Relaxed structures from a DFT study of Ta on Ru's site at the prismatic ⟨a⟩ edge dislocation in Ru (P63/mmc)

They can include metastable forms and reference structures, such as a clean host or a free molecule. Learned potentials proposed many of the starting structures, and made any amorphous part.

The defect in the dipole's cell (Ru647Ta), relaxed in PBEsol with the first 430 atoms held:
648
Lattice="36.5623 0 0 1.2785 27.9945 0 0 0 8.4954" pbc="T T T"
Ru 24.765 1.202 0.001
Ru 27.54 1.221 0.001
Ru 21.99 1.262 0.001
Ru 30.333 1.317 0.001
Ru 19.19 1.385 0.001
Ru 33.139 1.44 0.001
Ru 16.396 1.511 0.001
Ru 13.59 1.647 0.001
Ru 35.95 1.571 0.001
Ru 10.767 1.772 0.001
Ru 26.142 3.534 0.001
Ru 20.654 3.629 0.001
Ru 23.401 3.554 0.001
Ru 28.887 3.576 0.001
Ru 17.89 3.741 0.001
Ru 31.65 3.666 0.001
Ru 34.426 3.784 0.001
Ru 0.657 3.914 0.001
Ru 15.121 3.865 0.001
Ru 12.313 3.998 0.001
Ru 3.474 4.056 0.001
Ru 9.509 4.143 0.001
Ru 6.395 4.243 0.001
Ru 22.066 5.915 0.001
Ru 24.777 5.869 0.001
Ru 27.488 5.876 0.001
Ru 30.207 5.932 0.001
Ru 19.352 6 0.001
Ru 32.933 6.026 0.001
Ru 16.627 6.112 0.001
Ru 35.669 6.143 0.001
Ru 13.882 6.231 0.001
Ru 1.887 6.271 0.001
Ru 4.671 6.44 0
Ru 8.126 6.424 0.002
Ru 11.076 6.373 0.001
Ru 23.445 8.224 0.001
Ru 26.122 8.202 0.002
Ru 28.802 8.229 0.001
Ru 20.774 8.295 0.001
Ru 31.477 8.304 0.001
Ru 18.115 8.397 0.001
Ru 34.137 8.417 0.001
Ru 15.479 8.521 0.001
Ru 36.764 8.554 0.001
Ru 2.775 8.739 0.001
Ru 12.884 8.674 0.001
Ru 5.314 8.927 0
Ru 10.343 8.872 0.001
Ru 7.816 8.973 0
Ru 24.787 10.545 0.002
Ru 27.44 10.544 0.001
Ru 22.142 10.601 0.001
Ru 30.089 10.6 0.002
Ru 19.509 10.702 0.001
Ru 32.725 10.705 0.001
Ru 16.89 10.828 0.001
Ru 35.343 10.842 0.001
Ru 1.378 11.002 0.001
Ru 14.286 10.968 0.001
Ru 11.699 11.111 0
Ru 23.478 12.915 0.002
Ru 26.106 12.871 0.002
Ru 28.738 12.902 0.002
Ru 20.863 13.015 0.002
Ru 31.356 13.002 0.001
Ru 18.256 13.143 0.001
Ru 33.964 13.14 0.001
Ru 15.657 13.281 0.001
Ru 24.801 15.219 0.002
Ru 27.408 15.195 0.002
Ru 22.201 15.318 0.001
Ru 30.01 15.296 0.002
Ru 32.605 15.429 0.001
Ru 19.609 15.453 0.001
Ru 17.01 15.596 0.001
Ru 26.113 17.502 0.002
Ru 23.556 17.621 0.002
Ru 28.656 17.57 0.002
Ru 31.23 17.734 0.002
Ru 20.979 17.776 0.001
Ru 18.384 17.911 0.001
Ru 24.909 19.923 0.001
Ru 22.401 20.035 0.002
Ru 27.337 19.977 0.003
Ru 29.827 19.96 0.001
Ru 19.825 20.2 0.001
Ru 32.367 20.16 0.001
Ru 17.189 20.329 0.001
Ru 24.338 22.386 0.001
Ru 27.632 22.355 0.001
Ru 30.596 22.431 0.001
Ru 21.509 22.469 0.001
Ru 18.721 22.591 0.001
Ru 26.011 24.479 0.002
Ru 28.972 24.601 0.001
Ru 23.066 24.681 0.001
Ru 20.261 24.809 0.001
Ru 31.834 24.757 0.001
Ru 17.467 24.945 0.001
Ru 24.633 26.893 0.001
Ru 27.444 26.863 0.001
Ru 21.782 27.03 0.001
Ru 30.282 26.962 0.001
Ru 33.114 27.098 0.001
Ru 18.981 27.157 0.001
Ru 16.175 27.292 0.001
Ru 26.152 0.435 2.125
Ru 23.372 0.461 2.125
Ru 28.958 0.516 2.125
Ru 20.559 0.578 2.125
Ru 31.766 0.639 2.125
Ru 17.763 0.703 2.125
Ru 14.957 0.839 2.125
Ru 34.579 0.771 2.125
Ru 12.157 0.965 2.125
Ru 22.014 2.82 2.125
Ru 24.768 2.768 2.125
Ru 27.522 2.782 2.125
Ru 19.245 2.928 2.125
Ru 30.288 2.863 2.125
Ru 16.472 3.05 2.125
Ru 33.07 2.978 2.125
Ru 35.86 3.106 2.125
Ru 2.108 3.243 2.125
Ru 13.678 3.187 2.125
Ru 10.872 3.315 2.124
Ru 4.968 3.399 2.125
Ru 7.934 3.515 2.124
Ru 23.413 5.112 2.125
Ru 26.134 5.093 2.125
Ru 28.861 5.13 2.125
Ru 20.689 5.183 2.125
Ru 31.595 5.213 2.125
Ru 17.957 5.288 2.125
Ru 34.339 5.323 2.125
Ru 0.541 5.446 2.125
Ru 15.217 5.404 2.125
Ru 12.43 5.527 2.125
Ru 3.346 5.568 2.125
Ru 6.318 5.638 2.125
Ru 9.603 5.611 2.124
Ru 24.779 7.427 2.125
Ru 27.469 7.432 2.125
Ru 22.092 7.472 2.125
Ru 30.161 7.484 2.125
Ru 19.414 7.556 2.125
Ru 32.845 7.577 2.125
Ru 16.748 7.666 2.125
Ru 35.508 7.695 2.125
Ru 1.57 7.84 2.125
Ru 14.112 7.795 2.125
Ru 4.108 8.04 2.125
Ru 6.596 8.019 2.122
Ru 11.534 7.96 2.124
Ru 9.025 8.075 2.125
Ru 23.453 9.779 2.125
Ru 26.115 9.755 2.125
Ru 28.778 9.782 2.125
Ru 20.803 9.855 2.125
Ru 31.433 9.858 2.125
Ru 18.169 9.961 2.125
Ru 34.069 9.974 2.125
Ru 15.552 10.085 2.125
Ru 36.681 10.11 2.125
Ru 12.957 10.219 2.124
Ru 2.706 10.267 2.124
Ru 10.38 10.374 2.124
Ru 24.786 12.099 2.125
Ru 27.429 12.095 2.126
Ru 22.152 12.162 2.125
Ru 30.068 12.155 2.125
Ru 19.533 12.269 2.125
Ru 32.691 12.267 2.125
Ru 16.926 12.399 2.125
Ru 35.298 12.409 2.125
Ru 14.328 12.541 2.125
Ru 26.103 14.41 2.126
Ru 28.726 14.444 2.126
Ru 23.483 14.462 2.125
Ru 20.877 14.573 2.125
Ru 31.336 14.554 2.125
Ru 18.28 14.714 2.125
Ru 33.936 14.703 2.125
Ru 15.679 14.852 2.125
Ru 27.396 16.73 2.126
Ru 24.816 16.764 2.125
Ru 29.973 16.85 2.126
Ru 22.238 16.884 2.125
Ru 19.65 17.027 2.125
Ru 32.559 16.998 2.125
Ru 17.046 17.167 2.125
Ru 26.119 19.024 2.126
Ru 23.592 19.123 2.125
Ru 28.622 19.073 2.126
Ru 21.052 19.321 2.125
Ru 31.161 19.262 2.125
Ru 18.457 19.474 2.125
Ru 22.864 21.622 2.125
Ru 25.816 21.575 2.124
Ru 29.276 21.558 2.126
Ru 32.054 21.729 2.125
Ru 20.056 21.765 2.125
Ru 17.312 21.883 2.125
Ru 27.551 23.753 2.124
Ru 24.431 23.853 2.125
Ru 30.466 23.945 2.125
Ru 21.627 23.997 2.125
Ru 18.818 24.131 2.125
Ru 26.044 26.086 2.125
Ru 23.173 26.223 2.125
Ru 28.871 26.155 2.125
Ru 20.35 26.348 2.125
Ru 31.738 26.294 2.125
Ru 17.544 26.485 2.125
Ru 24.765 1.202 4.249
Ru 27.54 1.221 4.249
Ru 21.99 1.262 4.249
Ru 30.333 1.317 4.249
Ru 19.19 1.385 4.249
Ru 33.139 1.44 4.249
Ru 16.396 1.511 4.249
Ru 13.59 1.647 4.249
Ru 35.95 1.571 4.249
Ru 10.767 1.772 4.249
Ru 26.142 3.534 4.249
Ru 20.654 3.629 4.249
Ru 23.401 3.554 4.249
Ru 28.887 3.576 4.249
Ru 17.89 3.741 4.249
Ru 31.65 3.666 4.249
Ru 34.426 3.784 4.249
Ru 0.657 3.914 4.249
Ru 15.121 3.864 4.249
Ru 12.313 3.998 4.249
Ru 3.474 4.056 4.248
Ru 9.509 4.143 4.249
Ru 6.395 4.243 4.249
Ru 22.066 5.915 4.249
Ru 24.777 5.869 4.249
Ru 27.488 5.876 4.249
Ru 30.207 5.932 4.249
Ru 19.352 6 4.249
Ru 32.933 6.026 4.249
Ru 16.627 6.112 4.249
Ru 35.669 6.143 4.249
Ru 13.882 6.231 4.248
Ru 1.887 6.271 4.248
Ru 4.671 6.439 4.248
Ru 8.126 6.424 4.25
Ru 11.076 6.373 4.249
Ru 23.445 8.224 4.249
Ru 26.122 8.202 4.249
Ru 28.802 8.229 4.249
Ru 20.774 8.295 4.249
Ru 31.477 8.304 4.249
Ru 18.115 8.397 4.249
Ru 34.137 8.417 4.249
Ru 15.479 8.521 4.249
Ru 36.764 8.554 4.249
Ru 2.775 8.739 4.248
Ru 12.884 8.674 4.248
Ru 5.314 8.927 4.248
Ru 10.343 8.872 4.249
Ru 7.816 8.973 4.247
Ru 24.787 10.545 4.249
Ru 27.44 10.544 4.249
Ru 22.142 10.601 4.249
Ru 30.089 10.6 4.249
Ru 19.509 10.702 4.249
Ru 32.725 10.705 4.249
Ru 16.89 10.828 4.249
Ru 35.343 10.842 4.249
Ru 1.378 11.002 4.248
Ru 14.286 10.968 4.249
Ru 11.699 11.111 4.248
Ru 23.478 12.915 4.249
Ru 26.106 12.871 4.249
Ru 28.738 12.902 4.249
Ru 20.863 13.015 4.249
Ru 31.356 13.002 4.249
Ru 18.256 13.143 4.249
Ru 33.964 13.14 4.249
Ru 15.657 13.281 4.249
Ru 24.801 15.219 4.25
Ru 27.408 15.195 4.249
Ru 22.201 15.318 4.249
Ru 30.01 15.296 4.249
Ru 32.605 15.429 4.249
Ru 19.609 15.453 4.249
Ru 17.01 15.596 4.249
Ru 26.113 17.502 4.25
Ru 23.556 17.621 4.249
Ru 28.656 17.57 4.25
Ru 31.23 17.734 4.249
Ru 20.979 17.776 4.249
Ru 18.384 17.911 4.249
Ru 24.909 19.923 4.249
Ru 22.401 20.035 4.249
Ru 29.827 19.96 4.249
Ru 19.825 20.2 4.249
Ru 32.367 20.16 4.249
Ru 17.189 20.329 4.249
Ru 24.338 22.386 4.249
Ru 27.632 22.355 4.248
Ru 30.596 22.431 4.249
Ru 21.509 22.469 4.249
Ru 18.721 22.591 4.249
Ru 26.011 24.479 4.25
Ru 28.972 24.601 4.249
Ru 23.066 24.681 4.249
Ru 20.261 24.809 4.249
Ru 31.834 24.757 4.249
Ru 17.467 24.945 4.249
Ru 24.633 26.893 4.249
Ru 27.444 26.863 4.249
Ru 21.782 27.03 4.249
Ru 30.282 26.962 4.249
Ru 33.114 27.098 4.249
Ru 18.981 27.157 4.249
Ru 16.175 27.292 4.249
Ru 27.337 19.977 4.251
Ru 26.152 0.435 6.373
Ru 23.372 0.461 6.373
Ru 28.958 0.516 6.373
Ru 20.559 0.578 6.373
Ru 31.766 0.639 6.373
Ru 17.763 0.703 6.373
Ru 14.957 0.839 6.372
Ru 34.579 0.771 6.373
Ru 12.157 0.965 6.373
Ru 22.014 2.82 6.373
Ru 24.768 2.768 6.373
Ru 27.522 2.782 6.373
Ru 19.245 2.928 6.373
Ru 30.288 2.863 6.373
Ru 16.472 3.05 6.373
Ru 33.07 2.978 6.373
Ru 35.86 3.106 6.372
Ru 2.108 3.243 6.372
Ru 13.678 3.187 6.373
Ru 10.872 3.315 6.372
Ru 4.968 3.399 6.372
Ru 7.934 3.515 6.372
Ru 23.413 5.112 6.373
Ru 26.134 5.093 6.373
Ru 28.861 5.13 6.373
Ru 20.689 5.183 6.373
Ru 31.595 5.213 6.373
Ru 17.957 5.288 6.373
Ru 34.339 5.323 6.372
Ru 0.541 5.446 6.372
Ru 15.217 5.404 6.373
Ru 12.43 5.527 6.373
Ru 3.346 5.568 6.373
Ru 6.318 5.638 6.373
Ru 9.602 5.611 6.372
Ru 24.779 7.427 6.373
Ru 27.469 7.432 6.373
Ru 22.092 7.472 6.373
Ru 30.161 7.484 6.373
Ru 19.414 7.556 6.373
Ru 32.845 7.577 6.372
Ru 16.748 7.666 6.373
Ru 35.508 7.695 6.373
Ru 1.57 7.84 6.373
Ru 14.112 7.795 6.372
Ru 4.108 8.04 6.372
Ru 6.596 8.019 6.37
Ru 11.534 7.96 6.372
Ru 9.025 8.075 6.372
Ru 23.453 9.779 6.373
Ru 26.115 9.755 6.373
Ru 28.778 9.782 6.373
Ru 20.803 9.855 6.373
Ru 31.433 9.858 6.373
Ru 18.169 9.961 6.373
Ru 34.069 9.974 6.373
Ru 15.552 10.085 6.372
Ru 36.681 10.11 6.372
Ru 12.957 10.219 6.372
Ru 2.706 10.267 6.372
Ru 10.38 10.374 6.372
Ru 24.786 12.099 6.373
Ru 27.429 12.095 6.373
Ru 22.152 12.162 6.373
Ru 30.068 12.155 6.373
Ru 19.533 12.269 6.373
Ru 32.691 12.267 6.373
Ru 16.926 12.399 6.372
Ru 35.298 12.409 6.372
Ru 14.328 12.541 6.372
Ru 26.103 14.41 6.373
Ru 28.726 14.444 6.373
Ru 23.483 14.462 6.373
Ru 20.877 14.573 6.373
Ru 31.336 14.554 6.373
Ru 18.28 14.714 6.372
Ru 33.936 14.703 6.373
Ru 15.679 14.852 6.372
Ru 27.396 16.73 6.373
Ru 24.816 16.764 6.373
Ru 29.973 16.85 6.373
Ru 22.238 16.884 6.373
Ru 19.65 17.027 6.373
Ru 32.559 16.998 6.373
Ru 17.046 17.167 6.372
Ru 26.119 19.024 6.374
Ru 23.592 19.123 6.373
Ru 28.622 19.073 6.373
Ru 21.052 19.321 6.373
Ru 31.161 19.262 6.373
Ru 18.457 19.474 6.373
Ru 22.864 21.622 6.372
Ru 25.816 21.575 6.371
Ru 29.276 21.558 6.373
Ru 32.054 21.729 6.372
Ru 20.056 21.765 6.373
Ru 17.312 21.883 6.372
Ru 27.551 23.753 6.372
Ru 24.431 23.853 6.372
Ru 30.466 23.945 6.373
Ru 21.627 23.997 6.372
Ru 18.818 24.131 6.372
Ru 26.044 26.086 6.373
Ru 23.173 26.223 6.373
Ru 28.871 26.155 6.373
Ru 20.35 26.348 6.372
Ru 31.738 26.294 6.373
Ru 17.544 26.485 6.372
Ru 2.202 1.707 0.001
Ru 5.069 1.846 0.001
Ru 7.899 1.911 0.001
Ru 3.964 11.148 0.001
Ru 9.12 11.23 0.001
Ru 6.54 11.265 0
Ru 36.561 13.295 0.001
Ru 2.599 13.443 0.001
Ru 13.06 13.42 0.001
Ru 10.454 13.532 0.001
Ru 5.21 13.55 0.001
Ru 7.834 13.584 0.001
Ru 35.199 15.589 0.001
Ru 1.244 15.73 0.001
Ru 14.405 15.724 0.001
Ru 3.865 15.835 0.002
Ru 11.786 15.832 0.001
Ru 6.507 15.898 0.002
Ru 9.154 15.889 0.002
Ru 33.816 17.889 0.001
Ru 15.769 18.033 0.001
Ru 36.428 18.024 0.002
Ru 2.501 18.137 0.002
Ru 13.135 18.139 0.002
Ru 5.162 18.196 0.002
Ru 7.818 18.222 0.003
Ru 10.486 18.214 0.002
Ru 34.989 20.303 0.002
Ru 1.083 20.422 0.002
Ru 14.526 20.438 0.002
Ru 3.761 20.526 0.002
Ru 11.853 20.523 0.002
Ru 6.467 20.565 0.003
Ru 9.172 20.582 0.002
Ru 33.397 22.554 0.002
Ru 15.983 22.707 0.001
Ru 36.158 22.677 0.002
Ru 2.34 22.787 0.002
Ru 13.253 22.813 0.002
Ru 5.053 22.873 0.003
Ru 7.826 22.91 0.002
Ru 10.528 22.884 0.002
Ru 34.639 24.894 0.002
Ru 37.428 25.022 0.002
Ru 3.643 25.142 0.002
Ru 14.696 25.067 0.002
Ru 6.416 25.218 0.003
Ru 9.177 25.235 0.002
Ru 11.928 25.177 0.002
Ru 35.922 27.229 0.001
Ru 2.17 27.362 0.002
Ru 13.381 27.418 0.001
Ru 4.982 27.484 0.002
Ru 10.57 27.536 0.001
Ru 7.786 27.563 0.002
Ru 0.825 0.903 2.126
Ru 3.659 1.04 2.124
Ru 6.496 1.137 2.125
Ru 9.309 1.103 2.125
Ru 5.28 10.428 2.124
Ru 7.823 10.493 2.124
Ru 1.331 12.57 2.125
Ru 3.926 12.702 2.124
Ru 11.736 12.677 2.125
Ru 6.529 12.8 2.125
Ru 9.136 12.775 2.124
Ru 36.532 14.857 2.125
Ru 2.576 14.991 2.125
Ru 13.075 14.978 2.124
Ru 5.196 15.091 2.125
Ru 7.832 15.121 2.126
Ru 10.462 15.075 2.125
Ru 35.154 17.155 2.125
Ru 1.208 17.292 2.126
Ru 14.43 17.291 2.124
Ru 3.843 17.391 2.124
Ru 9.153 17.443 2.123
Ru 11.797 17.393 2.126
Ru 6.496 17.455 2.127
Ru 33.733 19.445 2.126
Ru 15.823 19.598 2.125
Ru 36.356 19.58 2.126
Ru 2.451 19.693 2.124
Ru 13.17 19.697 2.125
Ru 5.117 19.757 2.099
Ru 7.833 19.783 2.098
Ru 10.5 19.77 2.124
Ru 34.83 21.855 2.125
Ru 1 21.973 2.126
Ru 14.587 21.995 2.124
Ru 3.731 22.064 2.127
Ru 6.449 22.145 2.098
Ru 9.158 22.125 2.127
Ru 11.877 22.081 2.126
Ru 33.282 24.086 2.125
Ru 36.072 24.216 2.126
Ru 2.285 24.335 2.126
Ru 16.05 24.254 2.125
Ru 5.045 24.43 2.123
Ru 10.541 24.445 2.126
Ru 13.288 24.367 2.126
Ru 7.802 24.471 2.123
Ru 34.551 26.429 2.125
Ru 14.75 26.611 2.125
Ru 37.362 26.56 2.125
Ru 3.602 26.689 2.125
Ru 11.951 26.734 2.125
Ru 6.399 26.779 2.127
Ru 9.176 26.801 2.125
Ru 2.203 1.707 4.249
Ru 5.069 1.846 4.249
Ru 7.897 1.911 4.249
Ru 3.964 11.149 4.248
Ru 9.12 11.231 4.248
Ru 6.541 11.266 4.248
Ru 36.562 13.296 4.249
Ru 2.6 13.446 4.249
Ru 13.06 13.421 4.248
Ru 5.21 13.547 4.249
Ru 10.453 13.534 4.249
Ru 7.835 13.581 4.249
Ru 35.199 15.589 4.249
Ru 1.241 15.727 4.249
Ru 14.405 15.724 4.249
Ru 3.863 15.836 4.25
Ru 11.788 15.828 4.249
Ru 6.507 15.898 4.249
Ru 9.156 15.89 4.249
Ru 33.816 17.888 4.249
Ru 15.769 18.033 4.249
Ru 36.425 18.022 4.249
Ru 2.5 18.138 4.25
Ru 13.138 18.138 4.249
Ru 7.829 18.211 4.25
Ru 10.486 18.215 4.25
Ru 34.991 20.303 4.249
Ru 1.083 20.419 4.25
Ru 14.523 20.439 4.249
Ru 11.854 20.52 4.25
Ru 33.399 22.553 4.249
Ru 15.982 22.707 4.249
Ru 36.154 22.678 4.25
Ru 13.256 22.814 4.249
Ru 34.64 24.895 4.249
Ru 37.424 25.024 4.25
Ru 14.695 25.068 4.249
Ru 6.416 25.217 4.25
Ru 9.174 25.239 4.25
Ru 11.93 25.178 4.25
Ru 35.922 27.229 4.249
Ru 2.173 27.36 4.25
Ru 13.381 27.418 4.249
Ru 4.98 27.488 4.25
Ru 10.568 27.534 4.249
Ru 7.788 27.567 4.25
Ru 5.151 18.185 4.25
Ru 3.745 20.52 4.25
Ta 6.468 20.573 4.25
Ru 9.189 20.577 4.25
Ru 2.341 22.787 4.25
Ru 5.049 22.89 4.25
Ru 7.83 22.927 4.25
Ru 10.527 22.885 4.25
Ru 3.646 25.145 4.25
Ru 0.825 0.903 6.373
Ru 3.659 1.04 6.374
Ru 6.496 1.137 6.374
Ru 9.309 1.103 6.372
Ru 5.28 10.428 6.372
Ru 7.823 10.493 6.372
Ru 1.331 12.569 6.372
Ru 3.926 12.702 6.373
Ru 11.735 12.677 6.372
Ru 6.529 12.8 6.372
Ru 9.136 12.775 6.373
Ru 36.532 14.857 6.374
Ru 2.575 14.991 6.373
Ru 13.075 14.978 6.373
Ru 5.196 15.091 6.373
Ru 7.831 15.121 6.373
Ru 10.462 15.075 6.373
Ru 35.154 17.155 6.374
Ru 1.209 17.292 6.373
Ru 14.43 17.291 6.373
Ru 3.843 17.391 6.376
Ru 9.153 17.443 6.375
Ru 11.797 17.392 6.373
Ru 6.497 17.455 6.372
Ru 33.733 19.445 6.373
Ru 15.823 19.598 6.373
Ru 36.356 19.58 6.374
Ru 2.452 19.692 6.376
Ru 13.17 19.697 6.374
Ru 5.117 19.756 6.403
Ru 7.833 19.782 6.402
Ru 10.501 19.77 6.376
Ru 34.83 21.855 6.374
Ru 1 21.973 6.373
Ru 14.587 21.995 6.374
Ru 3.732 22.063 6.374
Ru 6.449 22.144 6.404
Ru 9.159 22.125 6.373
Ru 11.877 22.081 6.373
Ru 33.282 24.086 6.373
Ru 36.072 24.216 6.373
Ru 2.285 24.335 6.373
Ru 16.05 24.254 6.373
Ru 5.045 24.429 6.377
Ru 10.541 24.445 6.373
Ru 13.288 24.367 6.373
Ru 7.802 24.471 6.377
Ru 34.551 26.429 6.373
Ru 14.75 26.611 6.373
Ru 37.362 26.56 6.374
Ru 3.602 26.688 6.374
Ru 11.95 26.734 6.374
Ru 6.399 26.779 6.373
Ru 9.176 26.801 6.374

The defect in the perfect supercell (Ru255Ta), relaxed in PBEsol with the first 38 atoms held:
256
Lattice="21.528 0 0 10.764 18.6438 0 0 0 8.4954" pbc="T T T"
Ru 10.762 1.553 0
Ru 10.762 6.214 0
Ru 9.417 8.544 0
Ru 12.108 8.544 0
Ru 16.144 10.874 0
Ru 26.908 10.874 0
Ru 20.181 13.205 0
Ru 22.872 13.205 0
Ru 21.526 15.535 0
Ru 10.766 3.108 2.124
Ru 10.766 7.769 2.124
Ru 6.729 10.1 2.124
Ru 14.802 10.1 2.124
Ru 18.839 12.43 2.124
Ru 21.53 12.43 2.124
Ru 24.221 12.43 2.124
Ru 20.184 14.761 2.124
Ru 22.875 14.761 2.124
Ru 21.53 17.091 2.124
Ru 10.762 1.553 4.248
Ru 10.762 6.214 4.248
Ru 9.417 8.544 4.248
Ru 12.108 8.544 4.248
Ru 16.144 10.874 4.248
Ru 26.908 10.874 4.248
Ru 20.181 13.205 4.248
Ru 22.872 13.205 4.248
Ru 21.526 15.535 4.248
Ru 10.766 3.108 6.372
Ru 10.766 7.769 6.372
Ru 6.729 10.1 6.372
Ru 14.802 10.1 6.372
Ru 18.839 12.43 6.372
Ru 21.53 12.43 6.372
Ru 24.221 12.43 6.372
Ru 20.184 14.761 6.372
Ru 22.875 14.761 6.372
Ru 21.53 17.091 6.372
Ru 16.134 1.549 0.002
Ru 2.721 1.563 0.001
Ru 5.389 1.55 0.001
Ru 8.072 1.553 0.001
Ru 13.451 1.552 0.001
Ru 18.8 1.559 0.002
Ta 21.523 1.551 0.001
Ru 4.038 3.886 0.001
Ru 6.731 3.885 0.001
Ru 9.417 3.883 0
Ru 12.107 3.883 0.001
Ru 14.792 3.885 0.001
Ru 17.485 3.884 0.002
Ru 20.157 3.905 0.003
Ru 22.895 3.907 0.001
Ru 5.385 6.217 0.001
Ru 8.072 6.214 0
Ru 13.452 6.214 0.001
Ru 16.139 6.216 0.001
Ru 18.831 6.223 0.002
Ru 21.525 6.216 0.001
Ru 24.219 6.223 0.001
Ru 6.726 8.545 0
Ru 14.798 8.544 0.001
Ru 17.489 8.544 0.001
Ru 20.18 8.549 0.001
Ru 22.872 8.55 0.001
Ru 25.563 8.544 0.001
Ru 8.07 10.873 0.001
Ru 10.762 10.873 0.001
Ru 13.453 10.874 0.001
Ru 18.835 10.875 0.001
Ru 21.526 10.876 0.001
Ru 24.216 10.874 0.001
Ru 9.415 13.199 0.001
Ru 12.108 13.2 0.001
Ru 14.799 13.204 0.001
Ru 17.49 13.205 0
Ru 25.562 13.204 0.001
Ru 28.253 13.204 0.001
Ru 10.761 15.532 0.002
Ru 13.46 15.528 0.001
Ru 16.148 15.532 0.001
Ru 18.836 15.535 0.001
Ru 24.215 15.534 0.001
Ru 26.903 15.531 0.001
Ru 29.591 15.529 0.002
Ru 12.115 17.835 0.002
Ru 30.933 17.833 0.002
Ru 14.8 17.866 0.001
Ru 17.494 17.864 0.001
Ru 20.18 17.865 0.001
Ru 22.871 17.865 0.001
Ru 25.556 17.863 0.001
Ru 28.249 17.863 0.002
Ru 4.047 0.778 2.127
Ru 6.736 0.777 2.125
Ru 9.42 0.778 2.124
Ru 12.111 0.778 2.124
Ru 14.794 0.776 2.126
Ru 17.484 0.777 2.13
Ru 2.692 3.109 2.124
Ru 5.388 3.11 2.124
Ru 8.076 3.109 2.125
Ru 13.455 3.108 2.126
Ru 16.143 3.109 2.126
Ru 18.84 3.106 2.126
Ru 4.042 5.442 2.125
Ru 6.731 5.44 2.124
Ru 9.421 5.439 2.124
Ru 12.111 5.439 2.125
Ru 14.8 5.439 2.125
Ru 17.491 5.441 2.124
Ru 20.18 5.446 2.129
Ru 22.879 5.447 2.127
Ru 5.385 7.77 2.125
Ru 8.076 7.77 2.124
Ru 13.456 7.77 2.124
Ru 16.147 7.77 2.125
Ru 18.837 7.775 2.125
Ru 21.53 7.772 2.124
Ru 24.223 7.776 2.125
Ru 9.421 10.099 2.124
Ru 12.111 10.099 2.124
Ru 17.493 10.1 2.124
Ru 20.185 10.102 2.125
Ru 22.875 10.102 2.125
Ru 25.567 10.099 2.124
Ru 8.074 12.429 2.125
Ru 10.766 12.428 2.125
Ru 13.457 12.429 2.125
Ru 16.148 12.43 2.124
Ru 26.912 12.43 2.124
Ru 9.419 14.757 2.126
Ru 12.113 14.757 2.124
Ru 14.806 14.756 2.125
Ru 17.495 14.76 2.125
Ru 25.563 14.759 2.125
Ru 28.252 14.755 2.126
Ru 10.765 17.094 2.125
Ru 13.461 17.084 2.128
Ru 16.15 17.091 2.124
Ru 18.841 17.09 2.125
Ru 24.218 17.09 2.125
Ru 26.909 17.09 2.125
Ru 29.597 17.084 2.128
Ru 1.366 0.769 2.154
Ru 20.165 0.767 2.154
Ru 21.531 3.13 2.154
Ru 2.704 1.567 4.25
Ru 5.388 1.554 4.248
Ru 8.074 1.553 4.248
Ru 13.449 1.552 4.249
Ru 16.135 1.553 4.25
Ru 18.819 1.565 4.249
Ru 4.038 3.885 4.248
Ru 6.728 3.885 4.249
Ru 9.418 3.884 4.248
Ru 12.106 3.884 4.248
Ru 14.795 3.884 4.249
Ru 17.485 3.885 4.25
Ru 20.161 3.889 4.25
Ru 5.383 6.215 4.249
Ru 8.073 6.215 4.248
Ru 13.452 6.214 4.248
Ru 16.141 6.215 4.249
Ru 18.83 6.219 4.25
Ru 21.526 6.217 4.249
Ru 24.222 6.22 4.248
Ru 6.727 8.545 4.248
Ru 14.797 8.545 4.248
Ru 17.488 8.546 4.248
Ru 20.181 8.545 4.249
Ru 22.871 8.546 4.248
Ru 25.564 8.547 4.248
Ru 8.071 10.873 4.248
Ru 10.762 10.873 4.248
Ru 13.453 10.873 4.248
Ru 18.835 10.876 4.248
Ru 21.526 10.876 4.248
Ru 24.217 10.875 4.248
Ru 9.416 13.202 4.249
Ru 12.108 13.202 4.249
Ru 14.8 13.203 4.248
Ru 17.49 13.204 4.248
Ru 25.561 13.203 4.248
Ru 28.252 13.202 4.249
Ru 10.762 15.531 4.25
Ru 13.456 15.529 4.249
Ru 16.145 15.535 4.249
Ru 18.836 15.535 4.248
Ru 24.215 15.534 4.248
Ru 26.906 15.534 4.249
Ru 29.595 15.528 4.249
Ru 12.103 17.847 4.25
Ru 14.801 17.865 4.249
Ru 17.491 17.865 4.248
Ru 20.181 17.866 4.248
Ru 22.87 17.866 4.248
Ru 25.56 17.864 4.249
Ru 28.249 17.863 4.249
Ru 21.526 1.553 4.25
Ru 22.891 3.889 4.25
Ru 30.947 17.846 4.25
Ru 1.367 0.767 6.345
Ru 20.165 0.767 6.346
Ru 21.529 3.131 6.345
Ru 4.047 0.778 6.37
Ru 6.736 0.777 6.372
Ru 9.42 0.778 6.372
Ru 12.111 0.778 6.372
Ru 14.795 0.776 6.373
Ru 17.484 0.777 6.372
Ru 2.692 3.108 6.374
Ru 5.388 3.11 6.373
Ru 8.076 3.109 6.372
Ru 13.455 3.108 6.372
Ru 16.143 3.109 6.373
Ru 18.84 3.107 6.376
Ru 4.041 5.443 6.373
Ru 6.732 5.44 6.372
Ru 9.421 5.439 6.372
Ru 12.111 5.439 6.372
Ru 14.8 5.439 6.373
Ru 17.49 5.442 6.374
Ru 20.18 5.446 6.372
Ru 22.88 5.447 6.369
Ru 5.385 7.771 6.372
Ru 8.076 7.77 6.372
Ru 13.456 7.769 6.372
Ru 16.147 7.77 6.372
Ru 18.836 7.776 6.372
Ru 21.53 7.771 6.373
Ru 24.224 7.776 6.372
Ru 9.421 10.099 6.372
Ru 12.111 10.099 6.372
Ru 17.493 10.1 6.372
Ru 20.185 10.102 6.372
Ru 22.875 10.102 6.372
Ru 25.566 10.1 6.372
Ru 8.074 12.429 6.372
Ru 10.766 12.428 6.373
Ru 13.457 12.429 6.372
Ru 16.148 12.43 6.372
Ru 26.912 12.43 6.372
Ru 9.419 14.757 6.373
Ru 12.112 14.757 6.373
Ru 14.807 14.756 6.372
Ru 17.495 14.76 6.372
Ru 25.564 14.759 6.372
Ru 28.252 14.755 6.373
Ru 10.765 17.093 6.375
Ru 13.461 17.085 6.371
Ru 16.15 17.091 6.373
Ru 18.841 17.09 6.372
Ru 24.218 17.09 6.372
Ru 26.909 17.089 6.373
Ru 29.597 17.084 6.371
